Relaxed surfaces of Zr5B8Pb2 (P3m1)

Miller indices refer to the conventional cell with roughly a = 3.2 Å, c = 22.1 Å. A slab's termination, or an adsorbate's site, needn't be the most stable one. Unless it was free, the lattice is the bulk crystal's, which may come from another functional.

A (0001) slab (8 B, 2 Pb and 5 Zr atoms), relaxed in r2SCAN with the first 7 atoms held:
15
Lattice="3.2209 0 0 -1.6104 2.7893 0 0 0 34.5969" pbc="T T F"
Pb 1.61 0.93 13.418
Zr 0 0 15.967
B 1.61 0.93 17.651
B 0 1.86 17.656
Zr 0 0 19.416
B 1.61 0.93 21.17
B 0 1.86 21.185
Zr 0 0 7.508
B 1.61 0.93 9.178
B 0 1.86 9.179
Zr 0 0 10.86
Zr 0 0 22.944
B 1.61 0.93 24.648
B 0 1.86 24.651
Pb 0 1.86 27.13

A (11-20) slab (56 B, 14 Pb and 35 Zr atoms), relaxed in r2SCAN:
105
Lattice="5.5787 0 0 0 22.1244 0 0 0 24.6626" pbc="T T F"
Pb 1.849 11.117 7.065
Pb 3.78 19.636 7.201
Zr 5.55 0.318 7.394
Zr 0.011 13.867 7.434
Zr 5.541 16.901 7.445
Zr 0.005 3.523 7.514
B 1.888 1.751 7.588
B 3.694 1.779 7.605
Zr 0.03 6.862 7.558
B 1.867 15.39 7.574
B 3.694 15.36 7.582
B 1.903 5.258 7.661
B 3.686 5.271 7.653
B 1.931 8.867 7.827
B 3.514 8.964 8.027
Pb 4.66 11.24 8.658
Pb 0.948 19.638 8.69
Zr 2.801 0.064 9.018
Zr 2.772 13.711 9.045
Zr 2.784 17.059 9.013
B 0.93 1.749 9.125
B 4.662 1.743 9.136
Zr 2.796 3.486 9.111
Zr 2.781 6.994 9.145
B 0.915 15.379 9.131
B 4.644 15.386 9.132
B 0.929 5.229 9.162
B 4.666 5.239 9.162
B 0.887 8.639 9.155
B 4.696 8.728 9.182
Pb 1.859 11.163 10.61
Pb 3.739 19.61 10.569
Zr 0.017 0.02 10.688
B 1.87 1.677 10.727
B 3.735 1.684 10.73
Zr 0.008 3.466 10.748
Zr 0.008 7.016 10.745
Zr 5.559 13.69 10.701
B 1.854 15.391 10.717
B 3.711 15.381 10.718
Zr 0.004 17.069 10.703
B 1.859 5.237 10.757
B 3.737 5.222 10.756
B 3.711 8.67 10.763
B 1.861 8.757 10.77
Zr 2.811 0.001 12.331
B 0.947 1.674 12.331
B 4.662 1.672 12.331
Zr 2.803 3.454 12.331
B 0.941 5.218 12.331
B 4.65 5.224 12.331
Zr 2.793 7.012 12.331
B 0.939 8.677 12.331
B 4.653 8.76 12.331
Pb 4.65 11.159 12.331
Zr 2.779 13.697 12.331
B 0.921 15.376 12.331
B 4.645 15.391 12.331
Zr 2.79 17.071 12.331
Pb 0.935 19.61 12.331
B 1.87 1.677 13.936
B 3.735 1.684 13.933
Zr 0.008 3.466 13.914
B 1.859 5.237 13.906
B 3.737 5.222 13.906
Zr 0.008 7.016 13.918
B 3.711 8.67 13.9
B 1.861 8.757 13.892
B 1.854 15.391 13.946
B 3.711 15.381 13.945
Zr 0.017 0.02 13.975
Zr 5.559 13.69 13.961
Zr 0.004 17.069 13.96
Pb 1.859 11.163 14.053
Pb 3.739 19.61 14.093
B 0.93 1.749 15.537
B 4.662 1.743 15.527
B 0.929 5.229 15.501
B 4.666 5.239 15.5
Zr 2.781 6.994 15.518
B 0.887 8.639 15.508
B 4.696 8.728 15.48
B 0.915 15.379 15.532
B 4.644 15.386 15.531
Zr 2.801 0.064 15.645
Zr 2.796 3.486 15.551
Zr 2.772 13.711 15.618
Zr 2.784 17.059 15.65
Pb 4.66 11.24 16.004
Pb 0.948 19.638 15.973
B 3.514 8.964 16.635
B 1.931 8.867 16.836
B 1.903 5.258 17.002
B 3.686 5.271 17.01
B 1.888 1.751 17.074
B 3.694 1.779 17.058
Zr 0.005 3.523 17.149
Zr 0.03 6.862 17.105
B 1.867 15.39 17.088
B 3.694 15.36 17.081
Zr 0.011 13.867 17.228
Zr 5.541 16.901 17.218
Zr 5.55 0.318 17.269
Pb 3.78 19.636 17.462
Pb 1.849 11.117 17.598

A (10-14) slab (40 B, 10 Pb and 25 Zr atoms), relaxed in r2SCAN with the first 28 atoms held:
75
Lattice="3.2209 0 0 0 24.7786 0 0 0 27.6781" pbc="T T F"
B 0 1.338 11.729
B 0 22.141 11.807
Zr 1.61 24.131 11.769
B 1.61 4.895 12.481
B 1.61 21.718 12.635
Zr 0 19.796 12.706
Zr 1.61 13.986 12.9
B 0 12.066 12.973
Pb 0 16.682 13.219
B 0 4.39 13.268
B 0 0.513 13.396
Zr 1.61 2.523 13.367
Pb 1.61 7.048 13.567
B 1.61 11.644 13.802
Zr 0 9.724 13.875
B 1.61 0.082 14.219
B 1.61 20.885 14.297
Zr 0 22.875 14.259
B 0 3.639 14.972
B 0 20.462 15.125
Zr 1.61 18.54 15.197
Zr 0 12.73 15.391
B 1.61 10.81 15.464
Pb 1.61 15.426 15.71
B 1.61 3.134 15.758
Zr 0 1.267 15.858
B 1.61 24.036 15.886
Pb 0 5.792 16.058
Zr 1.61 16.461 7.866
Pb 0 19.296 7.917
Pb 1.61 9.829 8.042
B 1.61 7.449 8.078
B 0 14.748 8.147
B 0 6.883 8.323
Zr 1.61 5.001 8.455
B 0 3.086 8.599
B 1.61 14.231 8.78
Zr 0 12.344 8.886
B 1.61 2.6 9.189
Zr 0 0.616 9.307
B 1.61 23.531 9.452
B 0 6.091 10.063
Zr 1.61 21.162 10.112
B 0 23.035 10.091
B 1.61 13.387 10.481
Zr 0 15.311 10.47
Pb 1.61 18.063 10.535
B 1.61 5.594 10.808
B 1.61 1.744 10.91
Zr 0 3.75 10.94
Pb 0 8.387 10.862
Zr 1.61 11.02 11.33
B 0 12.932 11.286
Zr 1.61 8.447 16.324
B 0 10.375 16.275
Zr 1.61 21.632 16.688
B 0 23.619 16.705
B 0 19.651 16.792
B 1.61 2.358 17.465
Zr 0 17.263 17.64
B 1.61 19.24 17.611
Zr 1.61 11.445 17.854
B 0 9.561 18.01
B 0 1.794 18.157
Zr 1.61 0.002 18.328
B 0 22.776 18.381
B 1.61 9.073 18.632
Pb 1.61 4.511 18.731
Pb 0 14.038 18.768
Zr 0 7.316 18.87
B 1.61 22.294 19.026
B 1.61 18.434 19.24
Zr 0 20.447 19.193
B 0 17.967 19.92
Zr 1.61 16.311 20.241

A (11-21) slab (56 B, 14 Pb and 35 Zr atoms), relaxed in r2SCAN with the first 39 atoms held:
105
Lattice="5.5787 0 0 2.7893 22.183 0 0 0 26.1255" pbc="T T F"
Zr 2.789 13.317 11.078
B 4.649 14.997 11.2
B 6.508 14.994 11.2
Zr 2.789 16.674 11.322
Pb 6.508 19.219 11.508
Zr 2.789 21.761 11.693
B 1.86 1.263 11.815
B 3.719 1.258 11.815
Zr 5.579 3.018 11.943
B 1.86 4.782 12.071
B 3.719 4.768 12.07
Zr 5.579 6.559 12.201
B 3.719 8.177 12.319
B 1.86 8.274 12.326
Pb 1.86 10.679 12.501
Zr 5.579 13.2 12.684
B 3.719 14.877 12.806
B 7.438 14.88 12.806
Zr 5.579 16.557 12.929
Pb 3.719 19.102 13.114
Zr 5.579 21.644 13.299
B 0.93 1.141 13.421
B 4.649 1.146 13.421
Zr 2.789 2.901 13.549
B 0.93 4.651 13.677
B 4.649 4.665 13.678
Zr 2.789 6.442 13.807
B 6.508 8.06 13.925
B 4.649 8.157 13.932
Pb 4.649 10.562 14.107
Zr 2.789 13.083 14.29
B 4.649 14.763 14.413
B 6.508 14.76 14.412
Zr 2.789 16.44 14.535
Pb 6.508 18.985 14.72
Zr 2.789 21.527 14.905
B 1.86 1.029 15.028
B 3.719 1.024 15.027
Zr 5.579 2.784 15.155
Pb 4.584 11.088 7.235
Zr 2.81 13.747 7.811
B 4.748 8.849 7.971
B 6.326 8.851 8.148
B 6.488 15.221 8.077
B 4.666 15.261 8.073
Zr 2.756 16.768 8.06
Pb 6.592 19.496 8.058
Zr 5.538 0.089 8.409
B 1.881 1.503 8.694
B 3.683 1.533 8.714
Zr 5.573 3.302 8.746
Pb 1.847 11.046 8.872
B 1.914 5.018 9.02
B 3.655 5.04 9.004
Zr 5.571 6.718 8.97
B 3.663 8.425 9.127
B 1.912 8.524 9.218
Zr 5.564 13.464 9.405
Pb 3.741 19.395 9.541
B 3.71 15.118 9.621
B 7.44 15.122 9.622
Zr 5.582 16.807 9.644
Zr 5.585 21.913 10.02
B 0.917 1.416 10.225
B 4.654 1.412 10.233
Zr 2.786 3.144 10.327
B 0.923 4.885 10.489
B 4.654 4.904 10.49
Zr 2.786 6.676 10.615
B 6.494 8.286 10.748
Pb 4.618 10.783 10.73
B 4.665 8.376 10.77
B 1.855 4.557 15.254
B 3.716 4.553 15.258
Zr 5.574 6.278 15.342
B 1.844 8.029 15.517
B 3.738 7.972 15.52
Zr 5.564 12.958 15.941
Pb 1.813 10.426 16.034
B 1.863 14.639 15.987
B 3.71 14.637 15.989
Zr 5.583 16.307 16.23
B 4.652 0.949 16.612
B 0.917 0.951 16.621
Zr 5.582 21.439 16.591
Pb 3.744 18.862 16.698
Zr 2.784 2.697 16.789
B 0.914 4.439 16.847
B 4.658 4.441 16.849
Zr 2.777 6.236 16.983
B 6.451 7.719 17.009
B 4.723 7.802 17.001
Zr 2.806 12.978 17.548
B 4.664 14.524 17.538
B 6.49 14.49 17.524
Pb 4.54 10.112 17.637
Zr 2.755 16.022 17.78
B 3.684 0.856 18.138
B 1.877 0.826 18.152
Pb 6.596 18.748 18.177
Zr 2.748 21.559 18.226
Zr 5.571 2.592 18.339
B 1.905 4.409 18.333
B 3.661 4.417 18.343
Zr 5.576 5.995 18.516

A (0001) slab (8 B, 2 Pb and 5 Zr atoms), relaxed in r2SCAN with the first 8 atoms held:
15
Lattice="3.2209 0 0 -1.6104 2.7893 0 0 0 34.7126" pbc="T T F"
B 1.61 0.93 11.709
B 0 1.86 11.712
Zr 0 0 13.394
Pb 1.61 0.93 15.945
Zr 0 0 18.494
B 1.61 0.93 20.179
B 0 1.86 20.183
Zr 0 0 21.943
Pb 0 1.86 7.291
Zr 0 0 10.027
B 1.61 0.93 23.714
B 0 1.86 23.716
Zr 0 0 25.521
B 1.61 0.93 27.136
B 0 1.86 27.136

A (11-23) slab (56 B, 14 Pb and 35 Zr atoms), relaxed in r2SCAN with the first 39 atoms held:
105
Lattice="5.5787 0 0 2.7893 22.6458 0 0 0 26.4987" pbc="T T F"
Zr 5.579 16.677 11.132
Zr 5.579 2.727 11.382
Pb 4.649 10.575 11.448
Pb 3.719 19.17 11.676
B 3.719 4.441 11.757
B 1.86 4.456 11.76
Zr 2.789 13.045 11.987
Zr 5.579 6.196 12.14
Zr 5.579 21.66 12.22
B 4.649 14.691 12.347
B 6.508 14.687 12.346
B 3.719 7.781 12.486
B 1.86 7.875 12.507
B 0.93 0.66 12.579
B 4.649 0.664 12.58
Zr 2.789 16.333 12.705
Zr 2.789 2.384 12.956
Pb 1.86 10.232 13.021
Pb 6.508 18.826 13.25
B 0.93 4.098 13.33
B 4.649 4.112 13.333
Zr 5.579 12.701 13.56
Zr 2.789 5.852 13.713
Zr 2.789 21.316 13.793
B 1.86 14.347 13.92
B 3.719 14.344 13.919
B 0.93 7.437 14.059
B 4.649 7.532 14.08
B 1.86 0.321 14.154
B 3.719 0.316 14.153
Zr 5.579 15.99 14.279
Zr 5.579 2.04 14.529
Pb 4.649 9.888 14.595
Pb 3.719 18.483 14.823
B 1.86 3.768 14.907
B 3.719 3.754 14.904
Zr 2.789 12.357 15.134
Zr 5.579 5.509 15.287
Zr 5.579 20.973 15.367
Zr 5.597 0.361 7.486
B 1.888 1.694 7.963
B 3.676 1.687 7.965
Pb 4.612 10.4 8.001
Pb 3.573 19.957 8.123
Zr 5.574 3.486 8.258
B 1.894 5.139 8.75
B 3.67 5.153 8.744
Zr 2.803 13.933 8.838
Zr 5.537 6.8 8.985
Zr 5.569 22.375 9.077
B 4.679 15.37 9.3
B 6.496 15.357 9.309
Pb 1.838 11.083 9.374
B 0.919 1.395 9.466
B 4.649 1.394 9.46
Zr 2.795 16.927 9.458
B 3.671 8.605 9.587
Pb 6.386 19.473 9.742
Zr 2.787 3.094 9.794
B 2.028 8.741 9.84
B 0.918 4.803 10.204
B 4.654 4.813 10.213
Zr 5.573 13.401 10.372
Zr 2.785 6.551 10.565
Zr 2.767 22.023 10.625
B 1.87 15.047 10.804
B 3.713 15.034 10.804
B 6.469 8.113 10.927
B 1.853 0.997 11.012
B 3.719 1.005 11.016
B 4.683 8.193 10.993
B 4.645 14.005 15.488
B 6.505 13.994 15.487
B 3.718 7.131 15.59
B 1.885 7.222 15.6
B 3.713 22.642 15.718
B 7.447 22.629 15.715
Zr 2.775 15.649 15.863
Zr 2.786 1.692 16.129
B 0.917 3.42 16.461
B 4.66 3.425 16.454
Pb 1.779 9.469 16.614
Pb 6.422 18.187 16.743
Zr 2.795 5.113 16.816
Zr 5.566 12.012 16.751
B 1.859 13.663 17.029
B 3.71 13.66 17.021
B 4.662 6.839 17.123
Zr 2.787 20.812 17.114
B 0.864 6.794 17.183
B 4.681 22.291 17.199
B 6.476 22.294 17.191
Zr 5.564 15.303 17.427
Zr 5.57 1.374 17.682
B 1.896 3.117 17.932
B 3.678 3.124 17.926
B 2.062 6.883 18.278
Zr 5.53 4.704 18.363
Zr 2.798 11.829 18.371
Pb 3.608 17.753 18.351
B 3.622 6.681 18.489
B 6.475 13.337 18.537
B 4.675 13.358 18.538
Pb 4.225 8.948 18.658
Zr 2.807 14.77 18.975

A (11-23) slab (56 B, 14 Pb and 35 Zr atoms), relaxed in r2SCAN with the first 41 atoms held:
105
Lattice="5.5787 0 0 2.7893 22.6458 0 0 0 26.8147" pbc="T T F"
Zr 5.579 2.727 11.382
Pb 4.649 10.575 11.448
Pb 3.719 19.17 11.676
B 3.719 4.441 11.757
B 1.86 4.456 11.76
Zr 2.789 13.045 11.987
Zr 5.579 6.196 12.14
Zr 5.579 21.66 12.22
B 4.649 14.691 12.347
B 6.508 14.687 12.346
B 3.719 7.781 12.486
B 1.86 7.875 12.507
B 0.93 0.66 12.579
B 4.649 0.664 12.58
Zr 2.789 16.333 12.705
Zr 2.789 2.384 12.956
Pb 1.86 10.232 13.021
Pb 6.508 18.826 13.25
B 0.93 4.098 13.33
B 4.649 4.112 13.333
Zr 5.579 12.701 13.56
Zr 2.789 5.852 13.713
Zr 2.789 21.316 13.793
B 1.86 14.347 13.92
B 3.719 14.344 13.919
B 0.93 7.437 14.059
B 4.649 7.532 14.08
B 1.86 0.321 14.154
B 3.719 0.316 14.153
Zr 5.579 15.99 14.279
Zr 5.579 2.04 14.529
Pb 4.649 9.888 14.595
Pb 3.719 18.483 14.823
B 1.86 3.768 14.907
B 3.719 3.754 14.904
Zr 2.789 12.357 15.134
Zr 5.579 5.509 15.287
Zr 5.579 20.973 15.367
B 4.649 14.004 15.493
B 6.508 14 15.493
B 3.719 7.094 15.633
Zr 5.598 0.352 7.486
B 1.887 1.683 7.961
B 3.677 1.677 7.964
Pb 3.586 19.949 8.121
Zr 5.571 3.466 8.254
B 1.893 5.123 8.744
B 3.674 5.128 8.744
Zr 2.807 13.941 8.836
Zr 5.562 6.731 8.993
Zr 5.565 22.369 9.081
Pb 2.021 11.062 9.333
B 6.498 15.337 9.287
B 4.684 15.351 9.284
Zr 2.798 16.917 9.442
B 0.92 1.386 9.467
B 4.647 1.382 9.462
Pb 6.402 19.477 9.729
Zr 2.787 3.079 9.792
B 3.575 8.607 9.762
B 1.989 8.708 9.788
B 0.916 4.786 10.206
B 4.652 4.795 10.217
Zr 5.576 13.394 10.403
Zr 2.773 6.514 10.565
Zr 2.769 22.02 10.627
B 1.874 15.042 10.798
B 3.721 15.035 10.803
B 6.465 8.094 10.91
B 1.853 0.994 11.013
B 3.719 1.002 11.016
B 4.698 8.199 10.963
Zr 5.601 16.684 11.056
B 1.86 7.205 15.617
B 3.715 22.642 15.716
B 7.448 22.626 15.714
Zr 2.771 15.646 15.868
Zr 2.792 1.69 16.125
Pb 1.912 9.528 16.37
B 0.926 3.417 16.453
B 4.663 3.421 16.457
Zr 5.55 11.995 16.767
Pb 6.422 18.184 16.752
Zr 2.783 5.141 16.852
B 3.7 13.645 17.032
B 1.856 13.655 17.035
Zr 2.795 20.81 17.112
B 0.878 6.76 17.169
B 4.694 6.838 17.167
B 4.686 22.286 17.199
B 6.481 22.3 17.193
Zr 5.562 15.29 17.433
Zr 5.578 1.366 17.679
B 1.903 3.117 17.921
B 3.684 3.121 17.935
B 3.505 6.887 18.346
Pb 4.726 9.232 18.279
Zr 5.611 4.671 18.368
Zr 2.774 11.801 18.391
Pb 3.609 17.739 18.361
B 1.922 6.686 18.502
B 4.659 13.338 18.547
B 6.469 13.333 18.545
Zr 2.799 14.755 18.991
Pb 1.966 8.716 19.748

A (11-22) slab (56 B, 14 Pb and 35 Zr atoms), relaxed in r2SCAN with the first 40 atoms held:
105
Lattice="5.5787 0 0 0 22.3577 0 0 0 25.8178" pbc="T T F"
B 3.719 1.248 10.93
B 1.86 1.253 10.931
Zr 2.789 13.329 11.061
Zr 0 2.994 11.184
B 0.93 14.993 11.303
B 4.649 14.996 11.304
B 1.86 4.745 11.439
B 3.719 4.731 11.437
Zr 2.789 16.66 11.546
Zr 0 6.508 11.696
B 3.719 8.113 11.929
B 1.86 8.209 11.943
Pb 0.93 19.185 11.914
Pb 1.86 10.596 12.291
Zr 2.789 21.707 12.281
B 0.93 1.016 12.524
B 4.649 1.021 12.524
Zr 0 13.097 12.655
Zr 2.789 2.762 12.778
B 1.86 14.764 12.898
B 3.719 14.761 12.897
B 0.93 4.499 13.031
B 4.649 4.513 13.033
Zr 0 16.428 13.14
Zr 2.789 6.276 13.289
B 0.93 7.881 13.523
B 4.649 7.977 13.537
Pb 3.719 18.953 13.507
Pb 4.649 10.364 13.884
Zr 0 21.475 13.875
B 1.86 0.789 14.118
B 3.719 0.784 14.117
Zr 2.789 12.865 14.248
Zr 0 2.53 14.371
B 0.93 14.529 14.491
B 4.649 14.532 14.491
B 1.86 4.281 14.626
B 3.719 4.267 14.624
Zr 2.789 16.196 14.733
Zr 0 6.044 14.883
Pb 4.568 10.269 7.144
Zr 0.024 0.358 7.469
B 1.884 1.738 7.835
B 3.681 1.728 7.839
Zr 2.804 13.956 7.866
Zr 5.576 3.534 8.008
B 0.915 15.412 8.208
B 4.671 15.436 8.2
Pb 0.901 19.715 8.217
Zr 2.758 16.957 8.268
B 1.892 5.22 8.387
B 3.67 5.234 8.382
Zr 5.529 6.884 8.503
Pb 1.769 11.152 8.459
B 3.665 8.73 8.973
Zr 2.775 22.23 9.078
B 2.011 8.883 9.209
B 0.919 1.539 9.362
B 4.652 1.533 9.356
Zr 0 13.567 9.432
Zr 2.788 3.254 9.571
B 1.868 15.224 9.74
B 3.715 15.223 9.739
B 0.917 4.984 9.862
B 4.652 4.993 9.871
Zr 0.013 16.911 9.862
Pb 3.67 19.439 9.925
Zr 2.779 6.75 10.101
B 0.885 8.339 10.352
B 4.677 8.412 10.415
Pb 4.57 10.846 10.418
Zr 5.575 21.949 10.652
B 3.718 7.688 15.069
B 1.884 7.772 15.072
Pb 0.913 18.746 15.315
Zr 2.811 21.255 15.551
B 0.928 0.584 15.709
B 4.663 0.573 15.707
Pb 1.799 10.092 15.901
Zr 5.561 12.63 15.88
Zr 2.788 2.308 15.992
B 1.856 14.307 16.057
B 3.706 14.302 16.057
B 0.917 4.049 16.201
B 4.659 4.055 16.194
Zr 2.793 5.763 16.432
Zr 5.566 15.948 16.395
B 4.661 7.504 16.618
B 0.865 7.468 16.68
Pb 3.693 18.504 17.053
B 1.889 0.367 17.225
B 3.692 0.37 17.218
Zr 0.004 21.242 17.266
Zr 2.798 12.572 17.527
Zr 5.573 2.114 17.574
B 0.896 14.054 17.576
B 4.661 14.085 17.592
B 1.895 3.856 17.693
B 3.678 3.866 17.685
B 2.068 7.635 17.764
Zr 2.756 15.592 17.936
Zr 5.529 5.468 18.011
B 3.624 7.428 18
Pb 4.225 9.695 18.001
Pb 0.895 18.305 18.546

A (11-22) slab (56 B, 14 Pb and 35 Zr atoms), relaxed in r2SCAN with the first 40 atoms held:
105
Lattice="5.5787 0 0 0 22.3577 0 0 0 25.9373" pbc="T T F"
Pb 1.86 10.132 11.064
Zr 2.789 21.243 11.054
B 0.93 0.552 11.297
B 4.649 0.557 11.298
Zr 0 12.633 11.428
Zr 2.789 2.298 11.551
B 1.86 14.3 11.671
B 3.719 14.297 11.671
B 0.93 4.035 11.804
B 4.649 4.049 11.806
Zr 0 15.964 11.913
Zr 2.789 5.812 12.063
B 0.93 7.417 12.296
B 4.649 7.513 12.31
Pb 3.719 18.489 12.281
Zr 0 21.011 12.648
Pb 4.649 9.9 12.658
B 1.86 0.325 12.891
B 3.719 0.32 12.891
Zr 2.789 12.401 13.022
Zr 0 2.066 13.145
B 0.93 14.065 13.264
B 4.649 14.068 13.265
B 1.86 3.817 13.4
B 3.719 3.803 13.398
Zr 2.789 15.732 13.507
Zr 0 5.58 13.656
B 3.719 7.185 13.89
B 1.86 7.281 13.904
Pb 0.93 18.257 13.875
Zr 2.789 20.779 14.242
Pb 1.86 9.668 14.252
B 0.93 0.088 14.484
B 4.649 0.093 14.485
Zr 0 12.169 14.616
Zr 2.789 1.834 14.739
B 1.86 13.836 14.858
B 3.719 13.833 14.858
B 0.93 3.571 14.991
B 4.649 3.585 14.993
Pb 0.937 19.16 7.247
Pb 1.786 10.686 7.489
Zr 2.747 21.968 7.817
B 1.959 8.404 8.016
B 0.889 1.048 8.225
B 4.667 1.029 8.2
B 3.534 8.399 8.2
Zr 0.031 13.29 8.192
Zr 2.781 2.809 8.378
B 1.891 14.777 8.57
B 3.711 14.751 8.564
Zr 0.014 16.309 8.59
Pb 3.706 19.002 8.732
B 0.866 4.53 8.766
B 4.704 4.507 8.78
Zr 2.781 6.205 8.852
B 0.876 7.91 9.144
Pb 4.647 10.525 9.118
B 4.705 7.998 9.239
Zr 5.57 21.524 9.399
B 1.862 0.816 9.728
B 3.701 0.824 9.721
Zr 2.779 12.901 9.772
Zr 5.575 2.543 9.947
B 0.93 14.54 10.099
B 4.664 14.551 10.094
B 1.865 4.284 10.237
B 3.712 4.266 10.234
Zr 2.816 16.224 10.238
Zr 5.577 6.045 10.491
Pb 0.92 18.726 10.491
B 3.706 7.641 10.739
B 1.877 7.734 10.77
Zr 0.002 15.51 15.133
Zr 2.785 5.302 15.179
B 0.949 6.976 15.478
B 4.635 7.038 15.478
Pb 3.675 18.022 15.889
Zr 0.01 20.55 15.921
B 1.864 22.252 16.063
B 3.709 22.254 16.07
Pb 4.607 9.388 16.171
Zr 2.786 11.922 16.26
Zr 5.573 1.624 16.367
B 0.926 13.581 16.412
B 4.658 13.59 16.42
B 1.871 3.36 16.557
B 3.704 3.359 16.556
Zr 2.783 15.228 16.724
Zr 5.568 5.143 16.815
B 3.662 6.621 16.944
B 1.935 6.707 16.941
Pb 0.954 17.751 17.591
Zr 2.744 20.568 17.571
B 0.891 22.044 17.577
B 4.665 22.015 17.586
Pb 1.757 8.962 17.768
Zr 2.782 1.408 17.905
Zr 0.017 11.819 17.86
B 0.874 3.229 18.044
B 4.698 3.222 18.034
B 1.884 13.365 17.952
B 3.704 13.356 17.952
Zr 2.787 4.795 18.327
Zr 0.027 14.82 18.282

A (11-21) slab (56 B, 14 Pb and 35 Zr atoms), relaxed in r2SCAN with the first 39 atoms held:
105
Lattice="5.5787 0 0 2.7893 22.183 0 0 0 26.0598" pbc="T T F"
Zr 5.579 16.791 10.957
Pb 3.719 19.336 11.142
Zr 5.579 21.878 11.327
B 0.93 1.375 11.449
B 4.649 1.38 11.45
Zr 2.789 3.135 11.577
B 0.93 4.885 11.705
B 4.649 4.899 11.706
Zr 2.789 6.676 11.835
B 6.508 8.294 11.953
B 4.649 8.39 11.96
Pb 4.649 10.796 12.135
Zr 2.789 13.317 12.319
B 4.649 14.997 12.441
B 6.508 14.994 12.441
Zr 2.789 16.674 12.563
Pb 6.508 19.219 12.748
Zr 2.789 21.761 12.933
B 1.86 1.263 13.056
B 3.719 1.258 13.055
Zr 5.579 3.018 13.184
B 1.86 4.782 13.312
B 3.719 4.768 13.311
Zr 5.579 6.559 13.441
B 3.719 8.177 13.559
B 1.86 8.274 13.566
Pb 1.86 10.679 13.741
Zr 5.579 13.2 13.925
B 3.719 14.877 14.047
B 7.438 14.88 14.047
Zr 5.579 16.557 14.169
Pb 3.719 19.102 14.354
Zr 5.579 21.644 14.539
B 0.93 1.141 14.662
B 4.649 1.146 14.662
Zr 2.789 2.901 14.79
B 0.93 4.651 14.917
B 4.649 4.665 14.918
Zr 2.789 6.442 15.048
Zr 5.55 13.814 7.516
B 3.709 15.339 7.711
B 7.449 15.354 7.703
Zr 5.554 16.876 7.676
Pb 3.797 19.613 7.688
Pb 4.211 10.937 7.918
Zr 2.747 0.204 8.044
B 4.666 1.625 8.326
B 0.895 1.652 8.346
Zr 2.781 3.406 8.368
B 0.89 5.164 8.626
B 4.682 5.154 8.626
Zr 2.793 6.769 8.651
B 4.664 8.854 9.105
Zr 2.811 13.611 9.081
Pb 6.523 19.507 9.173
B 6.499 15.246 9.254
B 4.657 15.255 9.258
Zr 2.787 16.927 9.258
B 6.283 8.905 9.378
Pb 1.507 11.085 9.542
Zr 2.79 22.031 9.652
B 1.861 1.525 9.868
B 3.706 1.533 9.859
Zr 5.573 3.27 9.946
B 1.864 5.011 10.126
B 3.705 5.014 10.122
Zr 5.564 6.781 10.223
B 1.9 8.401 10.42
B 3.652 8.422 10.388
Zr 5.567 13.455 10.696
B 3.715 15.128 10.84
B 7.436 15.138 10.835
B 6.497 8.104 15.128
B 4.643 8.175 15.12
Pb 4.705 10.58 15.515
Zr 2.756 13.07 15.587
B 6.486 14.749 15.633
B 4.643 14.755 15.627
Zr 2.787 16.42 15.858
B 1.862 1.061 16.248
Zr 2.791 21.553 16.218
B 3.708 1.065 16.257
Pb 6.528 18.977 16.331
Zr 5.577 2.797 16.42
B 3.712 4.549 16.497
B 1.87 4.555 16.499
Zr 5.571 6.318 16.637
B 1.898 8.047 16.7
B 3.661 7.962 16.718
Zr 5.563 13.109 17.235
B 1.856 14.645 17.179
B 3.681 14.618 17.166
Pb 1.939 10.543 17.446
Zr 5.53 16.149 17.425
B 4.668 0.935 17.788
B 0.897 0.968 17.773
Pb 3.798 18.868 17.812
B 6.291 8.25 17.87
Zr 5.54 21.673 17.861
Zr 2.787 2.709 18.004
B 0.889 4.478 18
B 4.688 4.471 17.992
B 4.707 8.08 18.046
Zr 2.817 6.076 18.207
Pb 4.759 10.266 18.993
